Relaxed surfaces of Ba4ThO6 (R-3c)

Miller indices refer to the conventional cell with roughly a = 10.8 Å, c = 12.8 Å. A slab's termination, or an adsorbate's site, needn't be the most stable one. Unless it was free, the lattice is the bulk crystal's, which may come from another functional.

A (10-11) slab (16 Ba, 24 O and 4 Th atoms), relaxed in r2SCAN with the first 16 atoms held:
44
Lattice="7.6124 0 0 -0.0343 7.6123 0 0 0 30.1903" pbc="T T F"
Th 3.738 3.754 12.457
O 1.517 3.186 12.858
O 3.323 5.973 13.023
Ba 6.798 1.848 13.207
O 0.311 6.987 14.041
Ba 2.992 0.69 14.36
Ba 5.623 5.649 14.36
O 4.296 3.343 14.678
Ba 1.817 4.491 15.512
O 5.323 0.335 15.696
O 0.49 2.154 15.861
Th 7.509 7.543 16.263
O 6.951 5.32 16.664
O 2.118 7.139 16.829
Ba 5.623 2.983 17.013
O 3.145 4.132 17.848
Ba 1.701 4.608 8.251
Th 7.409 0.105 8.631
O 5.367 0.779 8.638
O 0.536 2.331 8.602
O 6.952 5.507 8.919
O 1.867 6.971 9.336
Ba 5.792 3.215 9.508
O 3.238 4.091 10.171
Ba 4.544 6.824 10.543
Ba 2.027 1.645 10.564
O 7.228 0.429 10.863
Ba 0.703 5.732 11.725
O 4.266 1.542 12.036
O 5.942 4.385 12.011
Ba 1.867 1.855 18.121
Ba 4.495 6.733 18.144
O 7.047 0.439 18.408
Ba 0.605 5.481 19.134
O 4.079 1.462 19.444
O 6.02 4.18 19.631
Th 3.756 3.694 20.236
O 1.574 2.879 20.517
Ba 6.696 1.591 20.666
O 3.935 5.96 20.922
O 0.358 6.939 21.299
Ba 2.711 0.431 21.594
O 4.779 2.964 22.036
Ba 6.161 5.275 22.057

A (11-20) slab (16 Ba, 24 O and 4 Th atoms), relaxed in r2SCAN:
44
Lattice="7.6124 0 0 -0.0686 10.741 0 0 0 24.9562" pbc="T T F"
O 0.352 6.682 8.047
O 3.352 9.43 8.047
Ba 0.924 0.854 8.167
Ba 2.848 4.516 8.167
Ba 5.658 8.056 8.461
O 3.311 2.128 8.857
O 0.461 3.242 8.857
O 5.111 5.393 9.159
O 6.205 10.718 9.159
Ba 1.852 8.056 9.57
Th 3.956 0.008 9.724
Th 7.429 5.363 9.724
Ba 5.692 2.685 9.811
O 2.069 5.481 10.415
O 1.634 10.631 10.415
O 7.102 7.348 10.898
O 4.214 8.764 10.898
Ba 1.886 2.685 11.395
O 4.501 1.209 11.661
O 6.883 4.161 11.661
Ba 4.425 6.186 11.741
Ba 6.891 9.925 11.741
Ba 0.619 6.186 13.215
Ba 3.085 9.925 13.215
O 0.695 1.209 13.295
O 3.077 4.161 13.295
Ba 5.692 2.685 13.561
O 3.295 7.348 14.059
O 0.408 8.764 14.059
O 5.875 5.481 14.541
O 5.441 10.631 14.541
Ba 1.886 2.685 15.145
Th 0.149 0.008 15.232
Th 3.622 5.363 15.232
Ba 5.658 8.056 15.387
O 1.305 5.393 15.797
O 2.398 10.718 15.797
O 7.117 2.128 16.099
O 4.267 3.242 16.099
Ba 1.852 8.056 16.496
Ba 4.73 0.854 16.79
Ba 6.654 4.516 16.79
O 4.158 6.682 16.91
O 7.158 9.43 16.91

A (12-32) slab (32 Ba, 48 O and 8 Th atoms), relaxed in r2SCAN with the first 32 atoms held:
88
Lattice="10.7412 0 0 -0.0487 13.2047 0 0 0 28.2401" pbc="T T F"
O 6.578 8.428 11.956
Ba 7.971 10.753 11.952
Ba 0.735 8.552 12.094
O 3.328 7.772 12.217
Th 5.298 6.582 12.565
Th 5.273 13.185 12.565
O 7.267 5.393 12.913
Ba 9.86 4.613 13.036
Ba 2.624 2.412 13.178
O 4.017 4.737 13.174
O 10.566 1.454 13.464
O 3.304 12.458 13.569
O 5.424 1.821 13.985
Ba 4.465 9.881 13.978
Ba 7.995 1.077 14.12
Ba 7.971 7.679 14.12
O 9.364 9.969 14.14
O 6.554 11.992 14.1
O 10.542 6.935 14.255
Ba 0.711 12.081 14.263
O 1.872 9.503 14.671
O 5.4 7.302 14.776
O 1.207 4.02 15.066
Ba 2.6 6.345 15.062
Ba 6.106 4.144 15.204
O 8.699 3.364 15.327
Th 10.668 2.174 15.675
Th 10.644 8.777 15.675
O 1.897 0.984 16.023
Ba 4.489 0.205 16.146
O 9.388 0.329 16.284
Ba 7.946 11.208 16.288
Ba 8.244 3.276 7.221
O 9.147 5.549 8.173
O 10.402 2.478 8.274
Ba 0.47 7.518 8.342
O 1.668 5.399 8.486
O 6.649 2.231 8.591
Ba 2.328 1.799 8.893
Ba 6.384 13.094 9.197
O 1.097 12.848 9.263
Th 10.543 10.952 9.385
Th 10.612 4.346 9.478
O 8.666 12.07 9.513
O 1.811 9.569 9.578
O 9.494 9.017 9.832
Ba 4.477 8.898 10.137
Ba 8.056 6.832 10.195
O 5.331 6.23 10.307
Ba 9.841 1.086 10.719
Ba 2.81 5.458 10.702
O 4.093 0.959 10.848
O 1.463 3.155 10.827
O 8.896 3.613 10.813
O 0.037 6.289 10.84
Ba 6.414 3.284 10.942
Ba 2.612 11.882 11.012
O 5.197 11.219 11.164
O 7.27 0.677 11.562
O 0.068 11.275 11.571
O 8.696 8.079 16.678
O 5.108 10.686 16.669
O -0.021 10.743 17.076
Ba 2.564 10.08 17.228
Ba 9.552 5.472 17.298
O 5.188 2.467 17.4
O 7.07 5.143 17.427
O 3.762 5.601 17.413
O 1.131 7.797 17.392
Ba 2.415 3.299 17.538
Ba 6.124 7.671 17.521
O 10.635 2.526 17.933
Ba 7.909 1.924 18.045
Ba 0.699 13.064 18.103
O 6.423 12.945 18.408
O 7.252 9.891 18.727
O 3.365 12.392 18.662
Th 5.354 4.41 18.762
Th 5.374 11.009 18.855
Ba 9.533 8.867 19.043
O 4.079 9.113 18.977
Ba 2.897 6.958 19.347
O 9.317 6.525 19.649
O 3.556 3.357 19.754
Ba 4.754 1.238 19.898
O 5.563 6.279 19.967
O 6.819 3.208 20.067
Ba 7.722 5.48 21.019

A (10-10) slab (32 Ba, 48 O and 8 Th atoms), relaxed in r2SCAN with the first 36 atoms held:
88
Lattice="10.7897 0 0 0 13.1254 0 0 0 28.6449" pbc="T T F"
O 8.931 3.004 12.484
O 1.859 9.566 12.484
Ba 7.276 5.469 12.622
Ba 3.514 12.032 12.622
Ba 0 1.094 12.765
Ba 7.028 1.094 12.765
Th 0 4.375 12.765
Ba 0 7.656 12.765
Ba 3.761 7.656 12.765
Th 0 10.938 12.765
Ba 3.514 3.281 12.908
Ba 7.276 9.844 12.908
O 1.859 5.747 13.046
O 8.931 12.309 13.046
O 6.081 3.559 14.129
O 4.709 10.122 14.129
O 9.617 5.747 14.234
O 1.173 12.309 14.234
O 4.222 0.816 14.41
O 6.568 7.379 14.41
O 0.686 3.004 14.515
O 10.104 9.566 14.515
O 7.254 0.816 15.599
O 3.536 7.379 15.599
Ba 8.909 3.281 15.737
Ba 1.881 9.844 15.737
Th 5.395 2.188 15.88
Ba 1.633 5.469 15.88
Ba 5.395 5.469 15.88
Th 5.395 8.75 15.88
Ba 5.395 12.032 15.88
Ba 9.156 12.032 15.88
Ba 1.881 1.094 16.023
Ba 8.909 7.656 16.023
O 3.536 3.559 16.161
O 7.254 10.122 16.161
Ba 5.508 3.415 7.781
Ba 5.282 9.978 7.781
O 4.33 1.384 8.278
O 6.459 7.947 8.278
O 3.992 5.094 8.458
O 6.798 11.657 8.458
O 7.032 4.941 9.388
O 3.758 11.504 9.388
Ba 2.185 1.098 9.624
Ba 8.605 7.661 9.624
Th 5.339 6.542 9.683
Th 5.451 13.105 9.683
Ba 8.812 3.352 9.905
Ba 1.978 9.914 9.905
O 7.455 1.24 10.006
O 3.335 7.803 10.006
Ba 2.141 5.414 10.1
Ba 8.649 11.976 10.1
O 10.064 5.74 11
O 0.725 12.303 11
O 4.009 1.087 11.246
O 1.164 3.055 11.185
O 6.781 7.65 11.246
O 9.626 9.618 11.185
O 4.542 5.407 11.553
O 6.248 11.97 11.553
O 9.937 1.155 17.092
O 0.853 7.718 17.092
O 9.403 5.475 17.399
O 1.386 12.038 17.399
O 6.559 3.507 17.459
O 4.231 10.07 17.459
O 4.669 0.823 17.645
O 6.12 7.385 17.645
Ba 7.536 1.149 18.545
Ba 3.254 7.712 18.545
O 2.06 5.323 18.639
O 8.73 11.885 18.639
Ba 3.417 3.211 18.74
Ba 7.373 9.774 18.74
Th 10.734 0.021 18.962
Ba 7.58 5.465 19.021
Th 0.056 6.583 18.962
Ba 3.21 12.028 19.021
O 1.637 1.621 19.257
O 9.153 8.184 19.257
O 9.387 1.469 20.187
O 1.403 8.031 20.187
O 9.725 5.179 20.367
O 1.064 11.741 20.367
Ba 0.113 3.148 20.864
Ba 10.677 9.71 20.864

A (21-34) slab (40 Ba, 60 O and 10 Th atoms), relaxed in r2SCAN with the first 34 atoms held:
110
Lattice="7.6124 0 0 0.0686 24.1048 0 0 0 27.8923" pbc="T T F"
O 4.33 14.689 11.863
O 5.993 17.488 11.952
O 7.02 20.663 11.968
Ba 5.658 12.362 12.27
Ba 6.798 8.382 12.38
O 0.38 23.682 12.708
O 7.13 2.947 12.78
Ba 0.711 18.247 13.108
Ba 1.852 14.267 13.218
O 0.49 5.965 13.52
O 1.517 9.14 13.536
O 3.179 11.939 13.625
O 2.186 21.089 13.745
O 3.358 17.099 13.826
Ba 4.517 19.709 13.836
Ba 1.817 3.677 13.946
Th 3.738 9.703 13.946
Ba 5.658 15.729 13.946
Th 7.578 21.755 13.946
O 4.117 2.307 14.067
O 5.357 22.421 14.148
Ba 3.026 23.801 14.056
O 4.296 7.467 14.267
O 5.958 10.265 14.356
O 6.985 13.44 14.372
Ba 5.623 5.139 14.674
Ba 6.764 1.159 14.784
O 0.346 16.459 15.112
O 7.164 19.829 15.184
Ba 0.677 11.024 15.512
Ba 1.817 7.044 15.622
O 1.483 1.918 15.94
O 0.524 22.847 15.924
O 3.145 4.716 16.029
O 0.933 14.152 8.412
Ba 2.492 18.658 8.551
Ba 2.037 4.3 8.74
Ba 1.272 8.558 8.696
Ba 5.717 6.173 9.021
O 2.151 11.038 9.01
Th 0.094 12.299 9.033
O 2.814 2.113 9.131
O 3.513 7.455 9.093
O 0.271 18.33 9.055
Th 3.685 24.069 9.058
Ba 3.426 14.181 9.223
O 4.008 16.689 9.238
O 1.647 23.36 9.213
Ba 4.647 10.061 9.267
O 5.487 12.532 9.285
O 7.28 4.116 9.43
O 4.344 21.929 9.532
O 5.582 0.797 9.857
Ba 7.261 16.046 9.889
O 7.185 10.086 10.024
Ba 5.888 19.568 10.005
O 0.337 6.951 10.355
Ba 0.546 1.198 10.515
O 3.259 19.129 11.023
Ba 2.06 21.558 10.999
O 0.455 12.933 11.125
O 2.17 4.371 11.271
O 3.306 0.054 11.407
Ba 4.45 2.568 11.415
O 5.354 5.678 11.41
O 1.562 16.168 11.515
Th 3.717 16.939 11.495
Ba 5.707 22.948 11.488
Th 7.523 4.859 11.556
Ba 1.766 10.855 11.579
Ba 3.053 6.861 11.71
O 4.233 9.592 11.69
O 3.242 9.814 16.202
Ba 4.422 12.545 16.182
Ba 5.709 8.551 16.313
Th 7.564 14.547 16.336
Th 3.758 2.467 16.397
O 5.914 3.238 16.377
Ba 1.837 20.562 16.404
O 2.121 13.728 16.482
Ba 3.025 16.837 16.477
O 4.169 19.352 16.485
O 5.305 15.035 16.621
O 7.02 6.473 16.768
O 4.216 0.276 16.87
Ba 5.484 21.953 16.894
Ba 6.929 18.208 17.377
O 7.138 12.454 17.537
O 0.29 9.32 17.868
Ba 1.656 23.942 17.887
Ba 0.214 3.36 18.004
O 1.893 18.609 18.035
O 3.2 21.581 18.36
O 0.195 15.29 18.462
O 1.988 6.874 18.607
Ba 2.828 9.344 18.625
O 3.467 2.717 18.654
Ba 4.049 5.225 18.67
O 5.897 20.151 18.679
O 7.204 1.075 18.838
O 3.962 11.951 18.799
O 4.661 17.292 18.762
Th 3.859 19.441 18.835
Th 7.381 7.107 18.859
O 5.324 8.368 18.882
Ba 1.758 13.233 18.871
Ba 6.203 10.848 19.196
Ba 5.438 15.106 19.152
Ba 4.984 0.748 19.342
O 6.542 5.254 19.48

A (01-12) slab (16 Ba, 24 O and 4 Th atoms), relaxed in r2SCAN with the first 16 atoms held:
44
Lattice="7.6124 0 0 0 10.7897 0 0 0 26.541" pbc="T T F"
Ba 0.711 1.881 11.398
Ba 4.517 3.514 11.398
O 0.524 7.254 11.869
O 4.33 8.931 11.869
O 3.358 1.173 12.552
O 7.164 4.222 12.552
Ba 5.658 0 13.27
Ba 1.852 5.395 13.27
Ba 5.658 7.028 13.27
Ba 1.852 9.156 13.27
O 0.346 1.173 13.989
O 4.152 4.222 13.989
O 3.179 7.254 14.672
O 6.985 8.931 14.672
Ba 2.992 1.881 15.143
Ba 6.798 3.514 15.143
Ba 5.926 1.487 8.349
Ba 2.12 3.908 8.349
O 0.908 6.518 8.885
O 4.714 9.666 8.885
O 3.649 2.054 9.174
O 7.455 3.341 9.174
Ba 3.227 7.352 9.928
Ba 7.033 8.833 9.928
Th 3.701 0.018 10.481
Th 7.507 5.377 10.481
O 5.348 6.054 10.554
O 1.542 10.131 10.554
O 5.994 0.836 10.733
O 2.188 4.559 10.733
O 5.255 0.621 15.703
O 1.449 4.774 15.703
Th 7.482 0.062 16.008
Th 3.675 5.333 16.008
O 5.94 6.267 16.09
O 2.134 9.918 16.09
Ba 0.747 7.402 16.419
Ba 4.553 8.783 16.419
O 0.962 1.524 17.262
O 4.768 3.871 17.262
O 3.619 6.753 17.842
O 7.425 9.431 17.842
Ba 5.713 5.588 18.555
Ba 1.906 10.597 18.555

A (01-12) slab (16 Ba, 24 O and 4 Th atoms), relaxed in r2SCAN with the first 16 atoms held:
44
Lattice="7.6124 0 0 0 10.7897 0 0 0 26.541" pbc="T T F"
Ba 0.677 7.276 11.398
Ba 4.483 8.909 11.398
O 0.49 1.859 11.869
O 4.296 3.536 11.869
O 3.323 6.568 12.552
O 7.13 9.617 12.552
Ba 1.817 0 13.27
Ba 5.623 1.633 13.27
Ba 1.817 3.761 13.27
Ba 5.623 5.395 13.27
O 0.311 6.568 13.989
O 4.117 9.617 13.989
O 3.145 1.859 14.672
O 6.951 3.536 14.672
Ba 2.958 7.276 15.143
Ba 6.764 8.909 15.143
Ba 5.642 0.789 7.943
Ba 5.756 7.145 8.287
O 0.156 1.443 8.767
O 4.448 3.809 8.908
O 6.504 9.355 8.973
O 3.61 7.267 9.305
Ba 2.969 1.987 10.11
Ba 6.849 3.547 10.129
O 5.364 0.837 10.441
Th 3.657 5.36 10.441
Th 7.566 10.753 10.511
O 6.025 6.183 10.626
O 1.502 4.741 10.71
O 2.142 10.177 10.831
O 5.299 6.008 15.71
O 5.939 0.654 15.831
O 1.416 10.001 15.915
Th 7.487 5.432 16.03
Th 3.783 0.035 16.1
O 2.077 4.558 16.1
Ba 0.591 1.848 16.412
Ba 4.471 3.408 16.431
O 3.831 8.918 17.236
O 2.993 1.586 17.633
O 0.937 6.83 17.568
O 7.284 3.952 17.774
Ba 1.684 9.039 18.254
Ba 1.799 4.606 18.598
